Relaxed structures: Be3La2As4

In Be3La2As4, a fraction x of the La atoms was replaced by Y. Every composition used one cell of 9 atoms with 2 of these sites, and the atoms and the lattice relaxed.

Be3La2As4 (P-6m2), relaxed in PBEsol (VASP):
{"group": "P-6m2", "cell": {"a": 7.631, "c": 4.216}, "sites": [["As", "1a", 0, 0, 0], ["As", "3j", 0.5006, 0.0012, 0], ["Be", "3j", 0.1604, 0.3208, 0], ["La", "1d", "1/3", "2/3", 0.5], ["La", "1f", "2/3", "1/3", 0.5]]}
